Relaxed structures: P63mc InN(0001)A on R-3m BaNiF6(11-20)

8 cells of InN(0001)A on 3 of BaNiF6(11-20), with [11-20] along [0001]; the film is strained by +2.4% and −2.4% in the plane and +0.0% along its normal. The learned potential PET-MAD placed the film on the substrate, for up to three pairs of terminations. DFT then relaxed up to 6 Å on each side of the interface, with the rest of the substrate held and the rest of the film rigid, and the same atoms of each slab alone.

The interface (15 Ba, 90 F, 64 In, 64 N and 15 Ni atoms), relaxed in r2SCAN+rVV10:
248
Lattice="3.3347 6.0555 0 -10.9962 6.0555 0 0 0 53.76" pbc="T T F"
F -4.24 2.413 6.899
F 0.537 2.413 6.899
F -2.017 3.671 6.874
F -5.682 8.469 6.899
F -8.236 9.726 6.874
F -3.459 9.726 6.874
F -2.332 1.426 8.064
Ni -3.11 3.034 8.099
Ni 1.667 3.034 8.099
F -3.887 4.644 8.1
F 0.89 4.644 8.1
F -8.551 7.481 8.064
F -3.774 7.481 8.064
Ni -4.552 9.09 8.099
F -5.329 10.699 8.1
Ba 0 0.008 8.245
Ba -6.219 6.064 8.245
Ba -1.442 6.064 8.245
F -4.213 2.427 9.386
F 0.563 2.427 9.386
F -1.971 3.627 9.363
F -5.656 8.482 9.386
F -8.19 9.682 9.363
F -3.414 9.682 9.363
F -9.743 5.481 10.597
F -4.966 5.481 10.597
F -0.189 5.481 10.597
F -7.488 6.649 10.588
F -2.711 6.649 10.588
F 2.066 6.649 10.588
Ba -5.5 3.031 11.796
Ba -0.723 3.031 11.796
F -7.864 4.447 11.816
F -3.087 4.447 11.816
F 1.69 4.447 11.816
Ni -8.609 6.06 11.837
Ni -3.832 6.06 11.837
Ni 0.945 6.06 11.837
F -9.353 7.672 11.834
F -4.576 7.672 11.834
F 0.201 7.672 11.834
Ba -6.942 9.086 11.796
F -9.745 5.472 13.072
F -4.968 5.472 13.072
F -0.191 5.472 13.072
F -7.47 6.639 13.072
F -2.693 6.639 13.072
F 2.083 6.639 13.072
F -4.247 2.445 14.219
F 0.53 2.445 14.219
F -1.972 3.611 14.219
F -5.689 8.5 14.219
F -8.192 9.666 14.219
F -3.415 9.666 14.219
Ba 0 0 15.457
F -2.368 1.41 15.457
Ni -3.11 3.028 15.457
Ni 1.667 3.028 15.457
F -3.851 4.645 15.457
F 0.926 4.645 15.457
Ba -6.219 6.056 15.457
Ba -1.442 6.056 15.457
F -8.587 7.466 15.457
F -3.811 7.466 15.457
Ni -4.552 9.083 15.457
F -5.293 10.701 15.457
F -4.247 2.445 16.696
F 0.53 2.445 16.696
F -1.972 3.611 16.696
F -5.689 8.5 16.696
F -8.192 9.666 16.696
F -3.415 9.666 16.696
F -9.745 5.472 17.843
F -4.968 5.472 17.843
F -0.191 5.472 17.843
F -7.47 6.639 17.843
F -2.693 6.639 17.843
F 2.083 6.639 17.843
Ba -5.495 3.028 19.088
Ba -0.725 3.037 19.102
F -3.074 4.442 19.094
F 1.714 4.449 19.127
F -7.841 4.458 19.137
Ni -8.617 6.067 19.078
Ni -3.829 6.054 19.079
Ni 0.946 6.061 19.076
F -9.381 7.674 19.071
F -4.587 7.668 19.103
F 0.183 7.671 19.092
Ba -6.934 9.085 19.078
F -4.957 5.442 20.329
F -0.171 5.452 20.339
F -7.507 6.711 20.322
F -2.7 6.669 20.333
F 2.063 6.686 20.332
F -9.736 5.442 20.351
F 0.511 2.279 21.629
F -4.217 2.561 21.62
F -1.922 3.759 21.642
F -5.669 8.568 21.617
F -8.151 9.495 21.79
F -3.352 9.591 21.864
Ba 3.232 5.917 22.49
Ba -6.301 6.045 22.474
Ba -1.355 6.18 22.527
F -2.287 1.527 22.913
Ni -3.046 3.161 22.909
F -3.887 7.288 22.94
Ni 1.553 2.839 22.982
F 0.834 4.489 22.951
F -3.822 4.774 23.04
Ni -4.596 8.95 23.006
F -8.697 7.252 23.101
F -5.317 10.608 23.26
F -4.184 2.54 24.248
F -5.868 8.285 24.152
F 0.266 2.015 24.29
F -1.847 3.822 24.27
F -3.512 9.19 24.498
F -8.481 9.474 24.482
N -6.764 5.972 25.115
N 0.338 5.954 25.052
In -3.107 1.878 26.079
In -1.345 4.973 26.144
In -6.911 7.991 26.072
In 2.02 5.016 26.16
In -8.438 5.075 26.16
In -5.09 5.085 26.223
In 0.5 1.978 26.397
In -3.322 8.115 26.403
N -6.985 10.134 26.726
N -3.238 4.012 26.786
N -1.594 7.032 26.934
N -1.278 1.012 26.987
N -8.707 7.107 26.973
N -5.073 7.133 27.008
N -6.765 4.028 27.127
N 0.358 3.965 27.064
In -3.192 4.027 28.996
In -6.999 10.107 28.967
In -1.284 1.001 29.133
In -1.522 7.049 29.101
In -8.672 7.081 29.121
In -5.101 7.082 29.145
In 0.392 4.033 29.184
In -6.764 4.058 29.231
N -3.081 2.009 29.793
N 0.511 1.981 29.828
N -8.592 5.038 29.809
N -4.943 5.038 29.816
N -1.43 5.013 29.802
N 2.214 5.009 29.797
N -6.894 8.098 29.796
N -3.3 8.05 29.831
In -3.08 2.009 31.969
In 0.502 2.009 31.969
In -8.578 5.037 31.969
In -4.996 5.037 31.969
In -1.413 5.037 31.969
In 2.17 5.037 31.969
In -6.911 8.065 31.969
In -3.328 8.065 31.969
N -1.284 1.02 32.663
N -6.782 4.048 32.663
N -3.199 4.048 32.663
N 0.384 4.048 32.663
N -8.697 7.075 32.663
N -5.114 7.075 32.663
N -1.532 7.075 32.663
N -7.03 10.103 32.663
In -1.275 1.015 34.83
In -6.773 4.043 34.83
In -3.19 4.043 34.83
In 0.392 4.043 34.83
In -8.688 7.07 34.83
In -5.106 7.07 34.83
In -1.523 7.07 34.83
In -7.021 10.098 34.83
N -3.071 2.004 35.524
N 0.511 2.004 35.524
N -8.569 5.032 35.524
N -4.987 5.032 35.524
N -1.404 5.032 35.524
N 2.179 5.032 35.524
N -6.902 8.06 35.524
N -3.319 8.06 35.524
In -3.08 2.009 37.692
In 0.502 2.009 37.692
In -8.578 5.037 37.692
In -4.996 5.037 37.692
In -1.413 5.037 37.692
In 2.17 5.037 37.692
In -6.911 8.065 37.692
In -3.328 8.065 37.692
N -1.284 1.02 38.386
N -6.782 4.048 38.386
N -3.199 4.048 38.386
N 0.384 4.048 38.386
N -8.697 7.075 38.386
N -5.114 7.075 38.386
N -1.532 7.075 38.386
N -7.03 10.103 38.386
In -1.275 1.015 40.553
In -6.773 4.043 40.553
In -3.19 4.043 40.553
In 0.392 4.043 40.553
In -8.688 7.07 40.553
In -5.106 7.07 40.553
In -1.523 7.07 40.553
In -7.021 10.098 40.553
N -3.071 2.004 41.247
N 0.511 2.004 41.247
N -8.569 5.032 41.247
N -4.987 5.032 41.247
N -1.404 5.032 41.247
N 2.179 5.032 41.247
N -6.902 8.06 41.247
N -3.319 8.06 41.247
In -3.083 2.008 43.395
In 0.503 2.032 43.41
In -8.562 5.027 43.419
In -5.016 5.024 43.41
In -1.397 5.027 43.419
In 2.15 5.024 43.41
In -6.913 8.064 43.395
In -3.328 8.087 43.41
N -1.3 1.029 44.09
N -6.785 4.048 44.065
N -3.202 4.032 44.093
N 0.381 4.048 44.065
N -8.687 7.085 44.094
N -5.131 7.084 44.09
N -1.521 7.085 44.094
N -7.033 10.088 44.093
In -1.041 0.886 46.233
In -4.871 6.942 46.233
In -6.771 4.04 46.286
In 0.394 4.04 46.286
In -3.206 4.236 46.253
In -8.865 6.969 46.255
In -1.7 6.969 46.255
In -7.037 10.292 46.253
N -8.547 5.012 46.835
N -1.381 5.012 46.835
N 0.527 2.042 46.88
N -5.014 4.999 46.876
N 2.152 4.999 46.876
N -3.304 8.097 46.88

The strained slab of P63mc InN(0001)A alone (64 In and 64 N atoms), relaxed in r2SCAN+rVV10:
128
Lattice="3.3347 6.0555 0 -10.9962 6.0555 0 0 0 35.84" pbc="T T F"
N -6.829 6.061 6.911
N 0.336 6.062 6.91
In -3.052 1.85 8.091
In -8.417 5.121 8.092
In -1.251 5.121 8.091
In -5.185 5.156 8.088
In 1.98 5.156 8.088
In -6.883 7.906 8.091
N -3.189 4.057 8.579
N -7.02 10.112 8.579
In 0.545 2 8.731
In -3.285 8.055 8.731
N -8.67 7.075 9.048
N -1.504 7.075 9.048
N -1.251 1.042 9.057
N -6.771 4.029 9.057
N 0.394 4.03 9.057
N -5.082 7.098 9.057
In -3.165 4.043 10.895
In -6.996 10.098 10.895
In -1.271 1.003 11.197
In -6.749 4.067 11.197
In 0.416 4.067 11.197
In -8.638 7.057 11.195
In -5.102 7.058 11.197
In -1.473 7.057 11.195
N 0.54 2.002 11.823
N -3.045 2.058 11.798
N -8.59 5.002 11.798
N -4.914 5.006 11.797
N -1.424 5.002 11.798
N 2.251 5.006 11.797
N -6.876 8.114 11.798
N -3.291 8.057 11.823
In -3.056 2.009 13.972
In 0.527 2.009 13.972
In -8.554 5.036 13.972
In -4.971 5.037 13.972
In -1.389 5.037 13.972
In 2.194 5.037 13.972
In -6.887 8.064 13.972
In -3.304 8.064 13.972
N -1.259 1.019 14.666
N -6.757 4.047 14.666
N -3.175 4.047 14.666
N 0.408 4.047 14.666
N -8.673 7.075 14.666
N -5.09 7.075 14.666
N -1.507 7.075 14.666
N -7.005 10.103 14.666
In -1.251 1.014 16.833
In -6.749 4.042 16.833
In -3.166 4.042 16.833
In 0.417 4.042 16.833
In -8.664 7.07 16.833
In -5.081 7.07 16.833
In -1.499 7.07 16.833
In -6.997 10.098 16.833
N -3.047 2.004 17.527
N 0.536 2.004 17.527
N -8.545 5.032 17.527
N -4.962 5.032 17.527
N -1.38 5.032 17.527
N 2.203 5.032 17.527
N -6.878 8.059 17.527
N -3.295 8.059 17.527
In -3.056 2.009 19.695
In 0.527 2.009 19.695
In -8.554 5.036 19.695
In -4.971 5.037 19.695
In -1.389 5.037 19.695
In 2.194 5.037 19.695
In -6.887 8.064 19.695
In -3.304 8.064 19.695
N -1.259 1.019 20.389
N -6.757 4.047 20.389
N -3.175 4.047 20.389
N 0.408 4.047 20.389
N -8.673 7.075 20.389
N -5.09 7.075 20.389
N -1.507 7.075 20.389
N -7.005 10.103 20.389
In -1.251 1.014 22.556
In -6.749 4.042 22.556
In -3.166 4.042 22.556
In 0.417 4.042 22.556
In -8.664 7.07 22.556
In -5.081 7.07 22.556
In -1.499 7.07 22.556
In -6.997 10.098 22.556
N -3.047 2.004 23.25
N 0.536 2.004 23.25
N -8.545 5.032 23.25
N -4.962 5.032 23.25
N -1.38 5.032 23.25
N 2.203 5.032 23.25
N -6.878 8.059 23.25
N -3.295 8.059 23.25
In -3.058 2.008 25.398
In 0.527 2.031 25.413
In -8.538 5.027 25.422
In -4.992 5.024 25.413
In -1.373 5.027 25.422
In 2.174 5.024 25.413
In -6.889 8.063 25.398
In -3.304 8.087 25.413
N -1.276 1.028 26.093
N -6.761 4.048 26.068
N -3.178 4.032 26.096
N 0.405 4.048 26.068
N -8.662 7.084 26.097
N -5.106 7.084 26.093
N -1.497 7.084 26.097
N -7.009 10.087 26.096
In -1.016 0.886 28.236
In -4.847 6.941 28.236
In -6.747 4.039 28.289
In 0.419 4.039 28.289
In -3.182 4.236 28.256
In -8.841 6.968 28.258
In -1.676 6.968 28.258
In -7.012 10.291 28.256
N -8.522 5.012 28.838
N -1.357 5.012 28.838
N 0.551 2.041 28.883
N -4.989 4.999 28.879
N 2.176 4.999 28.879
N -3.28 8.097 28.883

The interface (15 Ba, 90 F, 64 In, 64 N and 15 Ni atoms), relaxed in r2SCAN+rVV10:
248
Lattice="3.3347 6.0555 0 -10.9962 6.0555 0 0 0 56" pbc="T T F"
F -4.24 2.413 6.986
F 0.537 2.413 6.986
F -2.017 3.671 6.961
F -5.682 8.469 6.986
F -8.236 9.726 6.961
F -3.459 9.726 6.961
F -2.332 1.426 8.151
Ni -3.11 3.034 8.186
Ni 1.667 3.034 8.186
F -3.887 4.644 8.187
F 0.89 4.644 8.187
F -8.551 7.481 8.151
F -3.774 7.481 8.151
Ni -4.552 9.09 8.186
F -5.329 10.699 8.187
Ba 0 0.008 8.332
Ba -6.219 6.064 8.332
Ba -1.442 6.064 8.332
F -4.213 2.427 9.473
F 0.563 2.427 9.473
F -1.971 3.627 9.45
F -5.656 8.482 9.473
F -8.19 9.682 9.45
F -3.414 9.682 9.45
F -9.743 5.481 10.684
F -4.966 5.481 10.684
F -0.189 5.481 10.684
F -7.488 6.649 10.675
F -2.711 6.649 10.675
F 2.066 6.649 10.675
Ba -5.5 3.031 11.883
Ba -0.723 3.031 11.883
F -7.864 4.447 11.903
F -3.087 4.447 11.903
F 1.69 4.447 11.903
Ni -8.609 6.06 11.924
Ni -3.832 6.06 11.924
Ni 0.945 6.06 11.924
F -9.353 7.672 11.921
F -4.576 7.672 11.921
F 0.201 7.672 11.921
Ba -6.942 9.086 11.883
F -9.745 5.472 13.159
F -4.968 5.472 13.159
F -0.191 5.472 13.159
F -7.47 6.639 13.159
F -2.693 6.639 13.159
F 2.083 6.639 13.159
F -4.247 2.445 14.306
F 0.53 2.445 14.306
F -1.972 3.611 14.306
F -5.689 8.5 14.306
F -8.192 9.666 14.306
F -3.415 9.666 14.306
Ba 0 0 15.545
F -2.368 1.41 15.545
Ni -3.11 3.028 15.545
Ni 1.667 3.028 15.545
F -3.851 4.645 15.545
F 0.926 4.645 15.545
Ba -6.219 6.056 15.545
Ba -1.442 6.056 15.545
F -8.587 7.466 15.545
F -3.811 7.466 15.545
Ni -4.552 9.083 15.545
F -5.293 10.701 15.545
F -4.247 2.445 16.783
F 0.53 2.445 16.783
F -1.972 3.611 16.783
F -5.689 8.5 16.783
F -8.192 9.666 16.783
F -3.415 9.666 16.783
F -9.745 5.472 17.93
F -4.968 5.472 17.93
F -0.191 5.472 17.93
F -7.47 6.639 17.93
F -2.693 6.639 17.93
F 2.083 6.639 17.93
Ba -5.497 3.036 19.201
Ba -0.723 3.033 19.175
F -7.854 4.433 19.162
F -3.074 4.449 19.193
F 1.701 4.449 19.17
Ni -8.606 6.043 19.163
Ni -3.831 6.058 19.166
Ni 0.945 6.058 19.152
F -9.365 7.652 19.202
F -4.585 7.667 19.183
F 0.189 7.668 19.179
Ba -6.948 9.067 19.182
F -9.731 5.42 20.413
F -0.17 5.445 20.407
F -4.946 5.454 20.437
F -7.483 6.632 20.423
F -2.698 6.671 20.41
F 2.062 6.677 20.405
F -4.27 2.493 21.646
F -8.199 9.655 21.607
F 0.465 2.365 21.684
F -1.939 3.727 21.71
F -5.75 8.421 21.683
F -3.468 9.689 21.686
Ba 3.261 5.981 22.563
Ba -1.369 6.154 22.583
Ba -6.263 5.985 22.67
Ni 1.613 2.953 22.926
Ni -4.648 9.015 22.944
F -2.266 1.499 23.034
Ni -3.05 3.121 22.969
F 0.844 4.569 23.005
F -8.611 7.386 22.987
F -3.828 7.398 23.008
F -3.806 4.748 23.131
F -5.458 10.643 23.071
F -4.237 2.433 24.233
F -8.211 9.661 24.229
F -5.8 8.258 24.327
F -3.615 9.591 24.312
F 0.461 2.107 24.369
F -1.735 3.925 24.368
In -0.849 2.792 26.012
In -4.711 8.785 26.136
In -8.267 8.861 26.205
In -4.461 2.56 26.342
In -2.854 5.574 26.378
In -9.887 5.838 26.412
N -0.658 0.806 26.803
N -1.088 6.581 26.826
N -4.494 6.776 26.811
N -8.129 6.856 26.805
N -6.46 9.828 26.834
N -6.237 3.476 26.934
N -2.687 3.557 26.921
N 0.902 3.601 26.887
In -0.799 0.686 28.944
In -6.272 3.692 29.026
In 0.892 3.705 28.992
In -4.622 6.716 28.96
In -1.018 6.655 28.981
In -8.135 6.756 28.965
In -6.5 9.774 29.044
In -2.687 3.637 29.089
N -4.486 2.644 29.71
N -0.874 2.696 29.723
N -6.385 5.731 29.707
N -2.831 5.701 29.696
N 0.79 5.734 29.709
N -9.957 5.774 29.671
N -4.731 8.746 29.707
N -8.287 8.782 29.703
In -4.461 2.689 31.866
In -0.878 2.689 31.866
In -9.959 5.717 31.866
In -6.376 5.717 31.866
In -2.793 5.717 31.866
In 0.789 5.717 31.866
In -8.291 8.745 31.866
In -4.709 8.745 31.866
N -0.759 0.651 32.56
N -6.257 3.678 32.56
N -2.674 3.678 32.56
N 0.908 3.678 32.56
N -8.172 6.706 32.56
N -4.59 6.706 32.56
N -1.007 6.706 32.56
N -6.505 9.734 32.56
In -0.768 0.656 34.727
In -6.266 3.683 34.727
In -2.683 3.683 34.727
In 0.9 3.683 34.727
In -8.181 6.711 34.727
In -4.598 6.711 34.727
In -1.016 6.711 34.727
In -6.514 9.739 34.727
N -4.469 2.694 35.421
N -0.887 2.694 35.421
N -9.967 5.722 35.421
N -6.385 5.722 35.421
N -2.802 5.722 35.421
N 0.781 5.722 35.421
N -8.3 8.749 35.421
N -4.717 8.749 35.421
In -4.461 2.689 37.589
In -0.878 2.689 37.589
In -9.959 5.717 37.589
In -6.376 5.717 37.589
In -2.793 5.717 37.589
In 0.789 5.717 37.589
In -8.291 8.745 37.589
In -4.709 8.745 37.589
N -0.759 0.651 38.282
N -6.257 3.678 38.282
N -2.674 3.678 38.282
N 0.908 3.678 38.282
N -8.172 6.706 38.282
N -4.59 6.706 38.282
N -1.007 6.706 38.282
N -6.505 9.734 38.282
In -0.768 0.656 40.45
In -6.266 3.683 40.45
In -2.683 3.683 40.45
In 0.9 3.683 40.45
In -8.181 6.711 40.45
In -4.598 6.711 40.45
In -1.016 6.711 40.45
In -6.514 9.739 40.45
N -4.469 2.694 41.144
N -0.887 2.694 41.144
N -9.967 5.722 41.144
N -6.385 5.722 41.144
N -2.802 5.722 41.144
N 0.781 5.722 41.144
N -8.3 8.749 41.144
N -4.717 8.749 41.144
In -4.455 2.692 43.332
In -0.878 2.689 43.332
In -9.959 5.711 43.332
In -6.372 5.715 43.3
In -2.793 5.711 43.332
In 0.793 5.715 43.3
In -8.286 8.747 43.332
In -4.709 8.744 43.332
N -8.159 6.699 43.941
N -0.993 6.699 43.941
N -0.765 0.644 43.954
N -6.253 3.686 43.953
N -2.67 3.675 43.965
N 0.912 3.686 43.953
N -4.595 6.699 43.954
N -6.5 9.731 43.965
In -8.192 6.714 46.135
In -1.027 6.714 46.135
In -0.757 0.659 46.156
In -6.265 3.668 46.156
In -2.678 3.678 46.206
In 0.901 3.668 46.156
In -4.588 6.715 46.156
In -6.509 9.733 46.206
N -4.469 2.691 46.608
N -0.889 2.692 46.628
N -9.969 5.719 46.608
N -2.804 5.719 46.608
N -8.3 8.746 46.608
N -4.719 8.748 46.628
N -6.389 5.721 46.826
N 0.777 5.721 46.826
In -6.46 5.764 49.017
In 0.705 5.764 49.017

The strained slab of P63mc InN(0001)A alone (64 In and 64 N atoms), relaxed in r2SCAN+rVV10:
128
Lattice="3.3347 6.0555 0 -10.9962 6.0555 0 0 0 35.84" pbc="T T F"
In -0.897 2.66 6.645
In -4.728 8.715 6.645
In -4.571 2.656 6.654
In -10.02 5.769 6.654
In -2.854 5.769 6.654
In -8.401 8.712 6.654
N -0.858 0.607 6.971
N -6.308 3.725 6.972
N -2.734 3.673 6.981
N 0.857 3.726 6.972
N -8.189 6.679 6.969
N -4.689 6.663 6.971
N -1.024 6.679 6.969
N -6.564 9.728 6.981
In -0.859 0.624 9.135
In -6.322 3.718 9.136
In 0.844 3.718 9.136
In -8.198 6.682 9.137
In -4.69 6.679 9.135
In -1.032 6.682 9.138
In -2.736 3.674 9.256
In -6.567 9.73 9.256
N -4.533 2.68 9.844
N -0.934 2.681 9.842
N -10.022 5.724 9.844
N -2.856 5.724 9.844
N -8.364 8.735 9.844
N -4.765 8.736 9.842
N -6.442 5.715 9.889
N 0.724 5.715 9.889
In -4.514 2.679 12.025
In -0.931 2.679 12.025
In -10.012 5.707 12.025
In -6.429 5.707 12.025
In -2.846 5.707 12.025
In 0.736 5.707 12.025
In -8.345 8.735 12.025
In -4.762 8.735 12.025
N -0.812 0.641 12.719
N -6.31 3.669 12.719
N -2.728 3.669 12.719
N 0.855 3.668 12.719
N -8.226 6.696 12.719
N -4.643 6.696 12.719
N -1.06 6.696 12.719
N -6.558 9.724 12.719
In -0.821 0.646 14.886
In -6.319 3.673 14.886
In -2.736 3.674 14.886
In 0.846 3.674 14.886
In -8.234 6.701 14.886
In -4.652 6.701 14.886
In -1.069 6.701 14.886
In -6.567 9.729 14.886
N -4.523 2.684 15.58
N -0.94 2.684 15.58
N -10.021 5.712 15.58
N -6.438 5.712 15.58
N -2.855 5.712 15.58
N 0.728 5.712 15.58
N -8.353 8.739 15.58
N -4.771 8.739 15.58
In -4.514 2.679 17.748
In -0.931 2.679 17.748
In -10.012 5.707 17.748
In -6.429 5.707 17.748
In -2.846 5.707 17.748
In 0.736 5.707 17.748
In -8.345 8.735 17.748
In -4.762 8.735 17.748
N -0.812 0.641 18.442
N -6.31 3.669 18.442
N -2.728 3.669 18.442
N 0.855 3.668 18.442
N -8.226 6.696 18.442
N -4.643 6.696 18.442
N -1.06 6.696 18.442
N -6.558 9.724 18.442
In -0.821 0.646 20.609
In -6.319 3.673 20.609
In -2.736 3.674 20.609
In 0.846 3.674 20.609
In -8.234 6.701 20.609
In -4.652 6.701 20.609
In -1.069 6.701 20.609
In -6.567 9.729 20.609
N -4.523 2.684 21.303
N -0.94 2.684 21.303
N -10.021 5.712 21.303
N -6.438 5.712 21.303
N -2.855 5.712 21.303
N 0.728 5.712 21.303
N -8.353 8.739 21.303
N -4.771 8.739 21.303
In -4.508 2.682 23.491
In -0.932 2.679 23.491
In -10.012 5.701 23.492
In -6.425 5.705 23.46
In -2.846 5.701 23.492
In 0.74 5.705 23.46
In -8.339 8.738 23.491
In -4.762 8.735 23.491
N -0.818 0.634 24.113
N -6.307 3.676 24.113
N -2.723 3.665 24.124
N 0.859 3.676 24.113
N -8.212 6.689 24.1
N -4.649 6.689 24.113
N -1.046 6.689 24.1
N -6.554 9.721 24.124
In -0.81 0.649 26.316
In -6.318 3.658 26.316
In 0.848 3.659 26.316
In -8.246 6.705 26.294
In -4.641 6.705 26.316
In -1.08 6.705 26.294
In -2.732 3.668 26.366
In -6.562 9.723 26.366
N -4.523 2.681 26.768
N -0.942 2.682 26.787
N -10.022 5.709 26.767
N -2.857 5.709 26.767
N -8.353 8.737 26.768
N -4.773 8.738 26.787
N -6.442 5.712 26.985
N 0.724 5.712 26.985
In -6.513 5.755 29.176
In 0.652 5.755 29.176
